Relaxed surfaces of HfVN3 (P63/mmc)

Miller indices refer to the conventional cell with roughly a = 3.2 Å, c = 12.3 Å. A slab's termination, or an adsorbate's site, needn't be the most stable one. Unless it was free, the lattice is the bulk crystal's, which may come from another functional.

A (0001) slab (2 Hf, 6 N and 2 V atoms, net moment 0.2 μB), relaxed in r2SCAN with the first 4 atoms held:
10
Lattice="3.286 0 0 -1.643 2.8458 0 0 0 25.0892" pbc="T T F"
Hf 0 0 10.505
N 0 1.897 11.579
N 0 0 13.511
V 0 1.897 13.511
N 0 0 7.181
V 1.643 0.949 7.567
N 1.643 0.949 9.337
N 0 1.897 15.304
Hf 0 0 16.666
N 1.643 0.949 17.448
